Relaxed structures from a DFT study of AlCl3 adsorbed on a free monolayer of h-BN

They can include metastable forms and reference structures, such as a clean host or a free molecule. Learned potentials proposed many of the starting structures, and made any amorphous part.

A slab (1 Al, 25 B, 3 Cl and 25 N atoms), relaxed in r2SCAN+rVV10 with the first atom held:
54
Lattice="12.5026 0 0 -6.2513 10.8276 0 0 0 21" pbc="T T F"
B 0 1.444 5.028
N 6.275 0.708 4.849
N 8.779 0.708 4.844
B 7.527 1.43 4.849
N 7.527 2.873 4.848
N -1.225 5.037 4.843
N 3.776 5.037 4.85
N 8.777 5.038 4.848
B -2.476 5.76 4.849
N 5.028 7.205 4.848
N 3.771 0.708 4.902
N 11.283 0.707 4.889
B 5.028 1.431 4.87
B 10.026 1.431 4.859
N 0.028 2.868 4.884
N 2.523 2.868 4.9
N 5.025 2.872 4.862
N 10.028 2.872 4.85
B -1.227 3.595 4.857
B 1.276 3.597 4.892
B 3.779 3.595 4.869
B 6.277 3.595 4.856
B 8.777 3.595 4.851
N 1.276 5.036 4.859
N 6.277 5.038 4.851
B 0.024 5.76 4.854
B 2.527 5.76 4.857
B 5.027 5.76 4.851
B 7.527 5.759 4.856
N -2.477 7.205 4.851
N 0.025 7.203 4.853
N 2.527 7.203 4.853
N 7.527 7.205 4.862
B -3.727 7.923 4.871
B -1.226 7.925 4.859
B 1.276 7.926 4.856
B 3.777 7.925 4.857
B 6.278 7.923 4.867
N -3.728 9.374 4.907
N -1.227 9.371 4.866
N 1.276 9.37 4.853
N 3.778 9.371 4.859
N 6.28 9.374 4.896
B -2.473 10.09 4.903
B 0.025 10.092 4.859
B 2.526 10.092 4.855
B 5.024 10.09 4.892
B 2.551 1.444 5.042
B -4.976 10.062 5.043
N 1.274 0.708 5.348
Al 1.264 0.715 7.492
Cl 3.041 1.714 8.037
Cl -0.491 1.762 8.017
Cl -5.021 9.504 8.036

A slab (1 Al, 25 B, 3 Cl and 25 N atoms), relaxed in r2SCAN+rVV10 with the first atom held:
54
Lattice="12.5026 0 0 -6.2513 10.8276 0 0 0 21" pbc="T T F"
B 0 1.444 5.028
N 1.251 0.722 5.022
N 3.752 0.723 5.003
N 6.251 0.723 5.001
N 8.751 0.723 5.002
N 11.252 0.722 5.022
B 2.501 1.444 5.024
B 5.002 1.441 5.015
B 7.501 1.441 5.013
B 10.001 1.444 5.023
N 0 2.889 5.022
N 2.504 2.889 5.033
N 7.497 2.891 5.05
N 9.999 2.889 5.033
B -1.251 3.61 5.024
B 1.251 3.61 5.024
N -1.252 5.054 5.003
N 1.252 5.054 5.002
N 3.756 5.056 5.05
B -2.498 5.777 5.015
B 0 5.776 4.998
B 2.498 5.777 5.013
N -2.501 7.218 5.001
N 0 7.219 4.988
N 2.501 7.218 5.001
N 7.501 7.213 5.05
B -3.748 7.941 5.013
B -1.249 7.941 4.993
B 1.249 7.941 4.993
B 3.748 7.941 5.015
N -3.751 9.383 5.002
N -1.25 9.384 4.988
N 1.25 9.384 4.988
N 3.751 9.383 5.003
N 6.251 9.381 5.033
B -5.001 10.105 5.023
B -2.5 10.106 4.998
B 0 10.105 4.993
B 2.5 10.106 4.998
B 5.001 10.105 5.024
N 5.006 2.891 5.054
B 3.749 3.609 5.069
B 8.753 3.608 5.069
N 8.746 5.056 5.054
N 5.002 7.213 5.054
B 6.251 7.942 5.069
B 6.252 3.582 5.177
B 4.977 5.788 5.177
B 7.525 5.789 5.177
N 6.251 5.053 5.489
Al 6.251 5.053 7.65
Cl 8.004 4.007 8.18
Cl 4.469 4.058 8.18
Cl 6.28 7.094 8.18

A slab (1 Al, 25 B, 3 Cl and 25 N atoms), relaxed in r2SCAN+rVV10 with the first atom held:
54
Lattice="12.5026 0 0 -6.2513 10.8276 0 0 0 21" pbc="T T F"
B 0 1.444 5.028
N 1.25 0.722 5.024
N 3.75 0.722 5.005
N 8.752 0.722 4.99
N 11.252 0.722 5.02
B 2.5 1.444 5.025
B 4.997 1.441 5.033
B 7.506 1.44 5.029
B 10.003 1.444 5.019
N 0 2.888 5.041
N 2.501 2.888 5.042
N 10.001 2.888 5.046
B 1.25 3.61 5.049
B 3.748 3.611 5.047
B 6.25 3.615 5.029
N 3.751 5.053 5.039
N 6.251 5.054 4.99
N 8.751 5.053 5.049
B 2.5 5.775 5.049
B 5.001 5.776 5.018
B 7.501 5.776 5.024
N 2.5 7.219 5.043
N 5.001 7.218 5.023
N 7.502 7.218 5.029
B -3.751 7.94 5.039
B 3.751 7.94 5.031
B 6.251 7.941 5.024
N -3.751 9.384 5.031
N -1.25 9.384 5.046
N 1.25 9.384 5.04
N 3.751 9.384 5.022
N 6.251 9.384 5.021
B -5.001 10.106 5.025
B -2.501 10.106 5.029
B 0 10.103 5.049
B 2.501 10.105 5.017
B 5.001 10.106 5.02
N 6.252 0.723 5.052
N 5.002 2.888 5.052
N 7.5 2.887 5.069
B -1.25 3.61 5.052
B 8.755 3.611 5.058
N -1.251 5.053 5.062
N 1.25 5.053 5.058
B -2.5 5.775 5.057
B 0 5.775 5.063
N -2.501 7.218 5.051
N 0 7.219 5.061
B -1.25 7.94 5.055
B 1.25 7.94 5.05
Al 6.399 2.27 8.241
Cl 4.605 1.24 8.375
Cl 8.191 1.235 8.361
Cl 6.403 4.338 8.362

A slab (25 B and 25 N atoms), relaxed in r2SCAN+rVV10 with the first atom held:
50
Lattice="12.5026 0 0 -6.2513 10.8276 0 0 0 17" pbc="T T F"
B 0 1.444 5.028
N 1.25 0.722 5.026
N 3.751 0.722 5.012
N 6.251 0.722 5.004
N 8.752 0.722 5.008
N 11.252 0.722 5.024
B 2.501 1.444 5.019
B 5.001 1.444 5.007
B 7.502 1.444 5.005
B 10.002 1.444 5.015
N 0 2.888 5.023
N 2.501 2.888 5.016
N 5.001 2.888 5.006
N 7.502 2.888 5.004
N 10.002 2.888 5.013
B -1.25 3.609 5.015
B 1.25 3.609 5.017
B 3.751 3.609 5.009
B 6.251 3.609 5.003
B 8.752 3.609 5.006
N -1.25 5.053 5.008
N 1.25 5.053 5.009
N 3.751 5.053 5.005
N 6.251 5.053 5.003
N 8.752 5.053 5.004
B -2.501 5.775 5.005
B 0 5.775 5.007
B 2.501 5.775 5.006
B 5.001 5.775 5.004
B 7.502 5.775 5.003
N -2.501 7.219 5.005
N 0 7.219 5.004
N 2.501 7.219 5.004
N 5.001 7.219 5.005
N 7.502 7.219 5.006
B -3.751 7.94 5.008
B -1.25 7.94 5.005
B 1.25 7.94 5.004
B 3.751 7.94 5.006
B 6.251 7.94 5.008
N -3.751 9.384 5.013
N -1.25 9.384 5.006
N 1.25 9.384 5.004
N 3.751 9.384 5.009
N 6.251 9.384 5.016
B -5.001 10.106 5.019
B -2.501 10.106 5.01
B 0 10.106 5.005
B 2.501 10.106 5.007
B 5.001 10.106 5.017
